Relaxed structures from a DFT study of VO(OiPr)3 adsorbed on α-cristobalite SiO2(101) with 4.9 single silanols per nm²

They can include metastable forms and reference structures, such as a clean host or a free molecule. Learned potentials proposed many of the starting structures, and made any amorphous part.

A slab (C9H37O68Si32V), relaxed in r2SCAN+rVV10 with the first 40 atoms held:
147
Lattice="12.8567 0 0 -2.0524 12.6918 0 0 0 32" pbc="T T F"
H 7.08 2.814 5
H 3.353 5.987 5
H -0.375 9.16 5
H 8.755 12.333 5
H 1.73 0.184 5.474
H 10.859 3.357 5.474
H 7.132 6.53 5.474
H 3.405 9.703 5.474
O 5.86 1.102 6.332
O 2.133 4.275 6.332
O 11.262 7.448 6.332
O 7.535 10.621 6.332
Si 6.589 2.542 6.355
Si 2.862 5.715 6.355
Si -0.866 8.888 6.355
Si 8.264 12.061 6.355
Si 2.254 0.294 6.843
O 9.267 0.518 6.773
Si 11.383 3.467 6.843
O 5.539 3.691 6.773
Si 7.656 6.64 6.843
O 1.812 6.864 6.773
Si 3.929 9.813 6.843
O 10.941 10.037 6.773
O 0 2.816 6.898
O 9.129 5.989 6.898
O 5.402 9.162 6.898
O 1.675 12.335 6.898
Si 5.232 0.017 7.345
O 2.383 1.84 7.29
Si 1.505 3.19 7.345
O 11.512 5.013 7.29
Si 10.634 6.363 7.345
O 7.785 8.186 7.29
Si 6.907 9.536 7.345
O 4.058 11.358 7.29
O 7.806 2.577 7.414
O 4.078 5.75 7.414
O 0.351 8.923 7.414
O 9.48 12.096 7.414
Si 9.108 1.719 7.849
Si 10.778 11.239 7.848
O 10.408 2.677 7.863
Si 5.376 4.89 7.851
O 6.679 5.845 7.865
Si 1.648 8.065 7.853
O 2.954 9.017 7.867
O -0.773 12.19 7.865
O 5.272 0.637 8.833
O 1.565 3.834 8.82
O 10.643 6.995 8.831
O 6.908 10.183 8.824
O 8.94 1.133 9.342
O 5.168 4.3 9.34
O 10.566 10.673 9.346
O 1.43 7.503 9.353
O 0.159 2.104 10.195
Si 4.654 0.363 10.294
Si 0.904 3.54 10.254
O 9.21 5.344 10.284
Si 10.008 6.751 10.294
O 5.553 8.484 10.268
Si 6.299 9.925 10.296
O 1.836 11.627 10.273
O 3.606 1.549 10.635
O -0.149 4.712 10.593
O 9.019 7.964 10.673
O 5.265 11.101 10.691
Si 9.448 1.353 10.864
Si 5.681 4.483 10.865
Si 1.949 7.644 10.88
Si -1.744 10.848 10.857
O 3.43 7.02 11.019
O -0.279 10.193 11.003
O 10.924 0.737 11.089
O 7.149 3.847 11.056
O 9.567 2.921 11.227
Si 12.47 1.092 11.344
O 5.799 6.043 11.26
Si 4.964 7.425 11.34
O 2.061 9.188 11.35
O -1.602 12.405 11.275
O 5.812 0.401 11.415
O 2.058 3.559 11.391
Si 8.675 4.262 11.371
O 11.204 6.731 11.387
O 7.499 9.963 11.372
Si 1.247 10.589 11.366
Si -0.356 5.837 11.739
O 8.413 0.585 11.825
Si 3.379 2.694 11.753
O 4.642 3.7 11.835
O 0.936 6.809 11.832
Si 8.807 9.117 11.797
Si 5.102 12.267 11.815
O 10.103 10.082 11.857
O -0.176 1.815 12.797
O 5.155 8.106 12.801
O 1.413 11.328 12.803
O 8.761 4.871 12.871
H 0.729 1.787 13.137
O 3.041 1.998 13.192
H -0.5 4.143 13.187
O -0.662 5.095 13.157
H 9.63 5.109 13.21
H 3.41 1.117 13.33
O 8.607 8.499 13.282
O 5.01 11.691 13.317
H 2.895 5.528 13.366
H 4.46 7.882 13.448
H -1.015 8.556 13.386
H 7.735 8.128 13.451
H 1.27 10.749 13.58
H 4.396 10.985 13.552
H -1.041 11.022 14.078
H 5.232 5.832 14.193
O 3.004 7.303 14.318
C 3.068 5.858 14.397
C -1.028 8.294 14.446
H -0.55 7.323 14.575
H 4.525 4.352 14.838
H 10.785 8.215 14.752
O 1.046 9.464 14.773
C 4.454 5.44 14.85
H 0.997 5.651 14.962
C -0.971 10.722 15.126
O 3.852 9.849 15.218
H 1.997 4.226 15.259
C 1.979 5.318 15.296
V 2.54 8.679 15.337
C -0.319 9.359 15.252
H 6.089 8.507 15.519
H 10.872 10.68 15.527
H 5.522 10.928 15.541
H -0.409 11.479 15.676
H 4.638 5.791 15.869
C 4.923 10.218 16.116
H 2.14 5.633 16.329
H -0.26 9.068 16.307
C 5.751 8.989 16.437
O 2.317 8.194 16.823
H 5.164 8.275 17.021
H 6.629 9.272 17.02
H 3.755 11.762 17.06
C 4.351 10.895 17.344
H 3.725 10.2 17.907
H 5.162 11.232 17.991

A slab (C9H37O68Si32V), relaxed in r2SCAN+rVV10 with the first 40 atoms held:
147
Lattice="12.8567 0 0 -2.0524 12.6918 0 0 0 32" pbc="T T F"
H 7.08 2.814 5
H 3.353 5.987 5
H -0.375 9.16 5
H 8.755 12.333 5
H 1.73 0.184 5.474
H 10.859 3.357 5.474
H 7.132 6.53 5.474
H 3.405 9.703 5.474
O 5.86 1.102 6.332
O 2.133 4.275 6.332
O 11.262 7.448 6.332
O 7.535 10.621 6.332
Si 6.589 2.542 6.355
Si 2.862 5.715 6.355
Si -0.866 8.888 6.355
Si 8.264 12.061 6.355
Si 2.254 0.294 6.843
O 9.267 0.518 6.773
Si 11.383 3.467 6.843
O 5.539 3.691 6.773
Si 7.656 6.64 6.843
O 1.812 6.864 6.773
Si 3.929 9.813 6.843
O 10.941 10.037 6.773
O 0 2.816 6.898
O 9.129 5.989 6.898
O 5.402 9.162 6.898
O 1.675 12.335 6.898
Si 5.232 0.017 7.345
O 2.383 1.84 7.29
Si 1.505 3.19 7.345
O 11.512 5.013 7.29
Si 10.634 6.363 7.345
O 7.785 8.186 7.29
Si 6.907 9.536 7.345
O 4.058 11.358 7.29
O 7.806 2.577 7.414
O 4.078 5.75 7.414
O 0.351 8.923 7.414
O 9.48 12.096 7.414
Si 1.65 8.067 7.848
Si 9.104 1.72 7.857
O 10.41 2.671 7.865
Si 5.372 4.893 7.852
O 6.683 5.838 7.867
O 2.954 9.019 7.864
Si 10.781 11.239 7.852
O -0.774 12.194 7.863
O 5.283 0.654 8.823
O 1.521 3.823 8.828
O 10.685 6.979 8.833
O 6.937 10.135 8.844
O 5.109 4.344 9.348
O 1.439 7.503 9.345
O 8.902 1.178 9.369
O 10.598 10.669 9.351
Si 4.609 0.35 10.249
O 0.085 2.139 10.245
O 9.257 5.28 10.234
O 1.802 11.611 10.184
Si 0.867 3.557 10.274
Si 10.03 6.705 10.278
O 5.522 8.424 10.263
Si 6.306 9.843 10.3
O 3.549 1.518 10.585
O -0.147 4.754 10.639
O 9.004 7.907 10.601
O 5.277 11.044 10.647
Si 9.37 1.354 10.911
Si 5.629 4.464 10.874
Si 1.952 7.681 10.868
Si 11.079 10.865 10.885
O 7.109 3.833 10.961
O 10.848 0.747 11.123
O 3.412 7.029 11.05
O -0.295 10.264 11.108
Si 8.613 4.289 11.341
O 2.085 9.236 11.293
Si 1.254 10.618 11.348
O -1.68 12.427 11.287
O 5.759 0.357 11.389
Si 12.393 1.113 11.382
O 9.454 2.903 11.373
O 2.049 3.55 11.382
O 5.75 6 11.372
O 11.173 6.706 11.419
Si 4.946 7.406 11.394
O 7.468 9.856 11.425
Si 3.339 2.643 11.73
O 8.336 0.521 11.842
O 4.638 3.599 11.821
Si -0.337 5.888 11.788
O 0.906 6.917 11.829
Si 8.814 9.016 11.771
O 10.045 10.064 11.825
Si 5.032 12.191 11.759
O 12.561 1.806 12.846
O 8.672 5.095 12.75
O 5.111 8.182 12.809
O 1.47 11.361 12.791
O 2.991 1.895 13.137
H 2.37 11.317 13.142
H 3.216 0.956 13.189
H 0.607 1.875 13.184
H 8.679 7.311 13.184
O 8.671 8.278 13.204
O 4.696 11.494 13.197
H 6.779 2.38 13.309
H 12.021 4.35 13.323
O -0.417 5.214 13.258
H 5.014 10.59 13.315
H 8.005 4.803 13.412
H 2.279 5.347 13.421
H 5.539 7.727 13.557
H 2.769 7.695 14.094
O 4.138 5.47 14.182
H 9.034 2.844 14.268
O 6.705 4.133 14.318
C 6.871 2.697 14.356
C 2.718 5.558 14.401
H 6.731 9.495 14.514
H 8.415 1.29 14.831
H 4.794 2.333 14.812
C 2.378 6.976 14.814
C 8.259 2.37 14.872
H 1.294 7.09 14.868
O 6.407 6.917 15.003
H 5.872 0.958 15.093
H 2.531 3.518 15.078
V 5.614 5.327 15.092
C 5.78 2.043 15.176
C 2.259 4.523 15.404
H 1.173 4.578 15.494
C 6.482 9.252 15.547
H 8.081 7.839 15.68
H 5.398 9.292 15.686
H 2.805 7.192 15.798
H 8.364 2.701 15.907
C 7.01 7.875 15.902
H 5.866 2.322 16.227
H 6.94 10.001 16.193
H 2.703 4.709 16.384
O 5.293 4.921 16.584
C 6.767 7.512 17.349
H 7.154 6.52 17.585
H 5.7 7.524 17.581
H 7.27 8.239 17.989

A slab (C9H37O68Si32V), relaxed in r2SCAN+rVV10 with the first 40 atoms held:
147
Lattice="12.8567 0 0 -2.0524 12.6918 0 0 0 32" pbc="T T F"
H 7.08 2.814 5
H 3.353 5.987 5
H -0.375 9.16 5
H 8.755 12.333 5
H 1.73 0.184 5.474
H 10.859 3.357 5.474
H 7.132 6.53 5.474
H 3.405 9.703 5.474
O 5.86 1.102 6.332
O 2.133 4.275 6.332
O 11.262 7.448 6.332
O 7.535 10.621 6.332
Si 6.589 2.542 6.355
Si 2.862 5.715 6.355
Si -0.866 8.888 6.355
Si 8.264 12.061 6.355
Si 2.254 0.294 6.843
O 9.267 0.518 6.773
Si 11.383 3.467 6.843
O 5.539 3.691 6.773
Si 7.656 6.64 6.843
O 1.812 6.864 6.773
Si 3.929 9.813 6.843
O 10.941 10.037 6.773
O 0 2.816 6.898
O 9.129 5.989 6.898
O 5.402 9.162 6.898
O 1.675 12.335 6.898
Si 5.232 0.017 7.345
O 2.383 1.84 7.29
Si 1.505 3.19 7.345
O 11.512 5.013 7.29
Si 10.634 6.363 7.345
O 7.785 8.186 7.29
Si 6.907 9.536 7.345
O 4.058 11.358 7.29
O 7.806 2.577 7.414
O 4.078 5.75 7.414
O 0.351 8.923 7.414
O 9.48 12.096 7.414
Si 10.778 11.24 7.846
Si 9.107 1.718 7.851
O 10.408 2.676 7.863
Si 5.376 4.891 7.852
O 6.68 5.845 7.865
Si 1.647 8.064 7.852
O 2.953 9.015 7.867
O -0.773 12.191 7.865
O 5.275 0.645 8.829
O 1.563 3.833 8.821
O 10.642 6.994 8.832
O 6.918 10.175 8.829
O 8.936 1.135 9.346
O 5.172 4.307 9.345
O 1.416 7.495 9.347
O 10.568 10.672 9.341
O 0.152 2.109 10.197
Si 4.656 0.365 10.288
Si 0.903 3.541 10.255
O 9.23 5.329 10.286
Si 10.011 6.746 10.295
O 5.55 8.473 10.258
Si 6.302 9.909 10.298
O 1.838 11.629 10.259
O 3.606 1.548 10.633
O -0.145 4.718 10.596
O 9.009 7.948 10.676
O 5.269 11.09 10.684
Si 9.443 1.341 10.871
Si 5.681 4.488 10.871
Si 1.946 7.64 10.87
Si -1.74 10.85 10.85
O 3.423 7.005 10.991
O -0.274 10.193 10.995
O 10.923 0.729 11.088
O 7.151 3.857 11.063
O 9.557 2.907 11.248
Si 12.468 1.091 11.343
O 5.791 6.045 11.28
Si 4.949 7.426 11.335
O 2.071 9.188 11.32
Si 1.255 10.586 11.348
O -1.598 12.407 11.268
O 5.816 0.398 11.406
O 2.058 3.556 11.392
Si 8.681 4.258 11.378
O 11.208 6.744 11.387
O 7.491 9.934 11.39
Si -0.356 5.844 11.739
O 8.416 0.56 11.833
Si 3.379 2.691 11.753
O 4.644 3.695 11.835
O 0.934 6.819 11.837
Si 8.816 9.106 11.799
O 10.103 10.082 11.841
Si 5.096 12.251 11.811
O -0.18 1.81 12.798
O 5.105 8.132 12.785
O 1.428 11.317 12.791
O 8.775 4.88 12.873
H 0.723 1.779 13.143
O 3.042 1.995 13.191
H -0.493 4.159 13.199
O -0.676 5.106 13.157
H 9.652 5.084 13.216
H 3.422 1.121 13.338
H 3.081 5.461 13.317
O 8.684 8.5 13.296
O 4.97 11.656 13.306
H 4.421 7.881 13.438
H -0.877 8.763 13.384
H 7.865 8.035 13.494
H 1.253 10.709 13.536
H 4.297 10.991 13.495
H -0.941 11.135 14.121
H 5.347 5.93 14.251
O 3.018 7.228 14.287
C 3.182 5.792 14.358
C -0.613 9.012 14.418
O 0.826 9.174 14.403
H 10.526 10.244 14.743
H 4.727 4.391 14.848
H 1.111 5.423 14.826
C -1.246 10.336 14.8
C 4.574 5.472 14.868
H 6.044 9.645 14.889
H -0.557 6.946 15.047
H 2.204 4.071 15.151
C 2.099 5.157 15.2
V 2.277 8.55 15.214
O 3.451 9.863 15.229
H 10.745 7.756 15.26
C -1.03 7.885 15.335
H -0.963 10.608 15.819
H 4.599 11.411 15.822
H 4.685 5.82 15.898
C 5.729 9.593 15.931
C 4.447 10.375 16.14
H 2.184 5.469 16.242
H 5.582 8.546 16.21
H -0.77 8.11 16.371
H 6.524 10.008 16.554
O 1.943 8.035 16.669
C 3.948 10.342 17.568
H 3 10.873 17.663
H 3.805 9.316 17.911
H 4.68 10.826 18.217

A slab (C9H37O68Si32V), relaxed in r2SCAN+rVV10 with the first 40 atoms held:
147
Lattice="12.8567 0 0 -2.0524 12.6918 0 0 0 32" pbc="T T F"
H 7.08 2.814 5
H 3.353 5.987 5
H -0.375 9.16 5
H 8.755 12.333 5
H 1.73 0.184 5.474
H 10.859 3.357 5.474
H 7.132 6.53 5.474
H 3.405 9.703 5.474
O 5.86 1.102 6.332
O 2.133 4.275 6.332
O 11.262 7.448 6.332
O 7.535 10.621 6.332
Si 6.589 2.542 6.355
Si 2.862 5.715 6.355
Si -0.866 8.888 6.355
Si 8.264 12.061 6.355
Si 2.254 0.294 6.843
O 9.267 0.518 6.773
Si 11.383 3.467 6.843
O 5.539 3.691 6.773
Si 7.656 6.64 6.843
O 1.812 6.864 6.773
Si 3.929 9.813 6.843
O 10.941 10.037 6.773
O 0 2.816 6.898
O 9.129 5.989 6.898
O 5.402 9.162 6.898
O 1.675 12.335 6.898
Si 5.232 0.017 7.345
O 2.383 1.84 7.29
Si 1.505 3.19 7.345
O 11.512 5.013 7.29
Si 10.634 6.363 7.345
O 7.785 8.186 7.29
Si 6.907 9.536 7.345
O 4.058 11.358 7.29
O 7.806 2.577 7.414
O 4.078 5.75 7.414
O 0.351 8.923 7.414
O 9.48 12.096 7.414
Si 9.103 1.716 7.848
Si 1.649 8.066 7.85
Si 10.782 11.239 7.849
O 10.405 2.672 7.865
Si 5.38 4.893 7.855
O 6.68 5.85 7.864
O 2.955 9.017 7.865
O -0.774 12.196 7.862
O 5.282 0.667 8.818
O 1.51 3.825 8.831
O 10.619 7.001 8.828
O 6.936 10.163 8.83
O 8.892 1.105 9.327
O 1.436 7.502 9.348
O 10.614 10.655 9.343
O 5.205 4.336 9.363
Si 4.61 0.388 10.249
O 1.811 11.644 10.198
O 0.039 2.197 10.272
Si 0.852 3.596 10.286
O 9.199 5.363 10.31
Si 9.996 6.776 10.299
O 5.532 8.485 10.284
Si 6.301 9.911 10.286
O 3.558 1.563 10.58
O -0.13 4.822 10.647
O 5.258 11.104 10.615
O 8.986 7.983 10.674
Si 9.402 1.312 10.849
Si 5.679 4.494 10.906
Si 1.964 7.689 10.866
Si -1.742 10.897 10.864
O 3.431 7.037 11.028
O 10.863 0.666 11.059
O 7.155 3.885 11.139
O -0.272 10.273 11.109
O 9.539 2.881 11.187
O -1.616 12.469 11.206
O 2.109 9.249 11.27
Si 1.276 10.63 11.349
O 5.762 0.413 11.388
Si 12.386 1.106 11.362
O 2.033 3.563 11.394
Si 8.711 4.25 11.387
O 5.778 6.047 11.36
O 11.197 6.808 11.375
Si 4.956 7.442 11.38
O 7.46 9.964 11.406
Si 3.345 2.684 11.731
Si 5.034 12.243 11.742
O 8.35 0.555 11.825
O 4.621 3.673 11.813
Si -0.349 5.958 11.788
Si 8.806 9.145 11.798
O 10.068 10.149 11.831
O 0.944 6.929 11.859
O 5.137 8.174 12.821
O 1.496 11.352 12.801
O 12.472 1.712 12.863
O 9.096 4.753 12.879
H 2.405 11.335 13.131
H 3.212 0.988 13.179
O 3.065 1.942 13.153
H 0.479 1.978 13.194
O 4.695 11.537 13.176
O -0.556 5.317 13.262
H 2.953 5.447 13.297
O 8.69 8.551 13.295
H 5.07 10.659 13.318
H 11.434 4.914 13.401
H 8.514 5.309 13.428
H 6.104 2.069 13.512
H 7.994 7.92 13.511
H 5.077 7.575 13.597
H 8.507 2.498 14.086
O 6.293 3.903 14.305
C 2.781 5.311 14.366
C 6.381 2.479 14.49
H 1.705 5.353 14.538
H 3.145 4.322 14.655
H 7.908 1.017 14.847
C 7.811 2.104 14.827
O 7.802 6.247 14.801
O 4.893 6.377 14.813
H 3.132 7.373 14.844
H 9.681 6.992 14.883
V 6.301 5.365 15.239
C 3.488 6.386 15.164
H 4.381 2.32 15.281
C 5.395 2.023 15.545
H 9.746 4.571 15.495
H 5.426 0.933 15.618
C 8.971 6.584 15.607
H 8.078 2.498 15.811
H 8.184 8.527 16.099
C 9.546 5.336 16.246
H 5.658 2.441 16.518
C 8.59 7.653 16.608
H 10.487 5.585 16.74
C 3.308 6.243 16.659
O 6.284 5.004 16.778
H 2.253 6.365 16.908
H 8.86 4.932 16.992
H 3.631 5.257 16.996
H 3.883 6.996 17.199
H 9.473 7.965 17.169
H 7.852 7.266 17.314

A slab (C9H37O68Si32V), relaxed in r2SCAN+rVV10 with the first 40 atoms held:
147
Lattice="12.8567 0 0 -2.0524 12.6918 0 0 0 32" pbc="T T F"
H 7.08 2.814 5
H 3.353 5.987 5
H -0.375 9.16 5
H 8.755 12.333 5
H 1.73 0.184 5.474
H 10.859 3.357 5.474
H 7.132 6.53 5.474
H 3.405 9.703 5.474
O 5.86 1.102 6.332
O 2.133 4.275 6.332
O 11.262 7.448 6.332
O 7.535 10.621 6.332
Si 6.589 2.542 6.355
Si 2.862 5.715 6.355
Si -0.866 8.888 6.355
Si 8.264 12.061 6.355
Si 2.254 0.294 6.843
O 9.267 0.518 6.773
Si 11.383 3.467 6.843
O 5.539 3.691 6.773
Si 7.656 6.64 6.843
O 1.812 6.864 6.773
Si 3.929 9.813 6.843
O 10.941 10.037 6.773
O 0 2.816 6.898
O 9.129 5.989 6.898
O 5.402 9.162 6.898
O 1.675 12.335 6.898
Si 5.232 0.017 7.345
O 2.383 1.84 7.29
Si 1.505 3.19 7.345
O 11.512 5.013 7.29
Si 10.634 6.363 7.345
O 7.785 8.186 7.29
Si 6.907 9.536 7.345
O 4.058 11.358 7.29
O 7.806 2.577 7.414
O 4.078 5.75 7.414
O 0.351 8.923 7.414
O 9.48 12.096 7.414
Si 9.105 1.718 7.856
O 10.408 2.673 7.865
Si 5.377 4.893 7.855
O 6.682 5.845 7.865
Si 1.65 8.068 7.858
O 2.956 9.016 7.863
Si 10.777 11.238 7.852
O -0.775 12.191 7.865
O 5.254 0.648 8.826
O 1.528 3.822 8.829
O 10.652 7.001 8.826
O 6.963 10.174 8.818
O 10.553 10.668 9.346
O 8.91 1.156 9.36
O 5.177 4.346 9.365
O 1.448 7.533 9.372
O 0.095 2.135 10.246
O 9.239 5.294 10.234
O 5.491 8.493 10.207
Si 6.266 9.92 10.241
O 1.752 11.657 10.237
Si 4.593 0.38 10.27
Si 0.87 3.559 10.273
Si 9.99 6.732 10.266
O 5.24 11.129 10.525
O 3.579 1.594 10.604
O -0.155 4.76 10.617
O 8.948 7.915 10.617
Si 9.375 1.322 10.903
Si 5.645 4.54 10.904
Si 1.915 7.722 10.914
Si 11.047 10.845 10.878
O 10.863 0.745 11.131
O 7.127 3.948 11.133
O 3.396 7.121 11.127
O -0.334 10.231 11.062
O 9.461 2.88 11.332
O 5.747 6.098 11.324
O -1.69 12.403 11.291
O 5.76 0.399 11.388
Si 12.41 1.104 11.382
O 2.031 3.578 11.4
Si 8.678 4.288 11.383
O 11.154 6.762 11.389
Si 4.94 7.496 11.367
O 2.021 9.27 11.365
O 7.412 9.931 11.383
Si 1.189 10.658 11.395
Si 8.726 9.059 11.748
Si 5.01 12.199 11.73
O 8.352 0.483 11.833
Si 3.351 2.709 11.755
O 4.616 3.718 11.846
Si -0.387 5.893 11.752
O 0.883 6.889 11.845
O 10.007 10.043 11.826
O -0.226 1.798 12.844
O 8.899 5.01 12.834
O 5.146 8.252 12.804
O 1.295 11.439 12.805
H 4.868 10.334 13.009
O 4.691 11.287 13.044
H 0.676 1.748 13.189
O 3.021 1.974 13.171
H 9.807 4.973 13.17
O -0.749 5.174 13.171
H 6.042 8.235 13.17
O 8.376 8.345 13.172
H 3.352 1.071 13.276
H -0.396 4.289 13.317
H 8.687 7.44 13.289
H 7.022 2.658 13.434
H 1.971 11.258 13.5
O 6.687 0.848 14.231
H 9.128 1.809 14.44
C 7.01 2.226 14.441
H 4.961 2.794 14.8
H 0.61 9.752 14.837
O 2.811 11.285 15.025
C 8.394 2.333 15.055
H 8.687 3.381 15.135
H 0.294 12.268 15.092
C 5.941 2.916 15.265
H 6.159 3.984 15.33
V 4.403 12.125 15.281
O 5.785 11.014 15.406
H 1.892 8.938 15.753
C 1.149 9.736 15.787
H 7.286 9.843 16.04
C 1.815 11.075 16.047
C 0.835 12.235 16.04
H 8.394 1.893 16.055
H 3.415 0.487 16.187
H 5.912 2.504 16.276
H 7.955 12.212 16.328
C 6.586 10.555 16.495
H 0.435 9.513 16.581
O 6.296 0.018 16.743
H 0.107 12.12 16.845
H 5.15 9.038 17.033
H 2.333 11.046 17.011
C 7.372 11.705 17.098
C 5.725 9.831 17.515
H 6.693 12.424 17.56
H 8.056 11.333 17.863
H 5.035 10.531 17.99
H 6.35 9.382 18.289

The free adsorbate (C9H21O4V), relaxed in r2SCAN+rVV10:
35
C9H21O4V
V 0.196 0.184 -0.37
O 0.018 -0.416 1.087
C -3.238 2.4 -0.63
C -2.512 1.192 -0.067
C -3.321 -0.086 -0.189
O -1.286 1.05 -0.785
H -2.618 3.293 -0.55
H -3.474 2.237 -1.683
H -4.168 2.57 -0.086
H -2.267 1.367 0.988
H -2.771 -0.927 0.235
H -4.268 0.01 0.344
H -3.532 -0.296 -1.24
C 3.234 0.717 1.244
C 2.415 1.831 0.617
C 1.599 2.602 1.64
O 1.561 1.305 -0.397
H 3.946 1.128 1.963
H 2.577 0.019 1.767
H 3.789 0.174 0.479
H 3.085 2.523 0.09
H 0.934 1.922 2.176
H 1 3.37 1.149
H 2.256 3.085 2.365
C -0.626 -3.155 -0.862
C 0.638 -2.527 -1.42
C 1.866 -2.85 -0.587
O 0.482 -1.114 -1.531
H -0.54 -4.243 -0.859
H -1.49 -2.877 -1.467
H -0.79 -2.818 0.164
H 0.794 -2.876 -2.448
H 2.041 -3.927 -0.569
H 2.748 -2.362 -1.003
H 1.721 -2.505 0.439
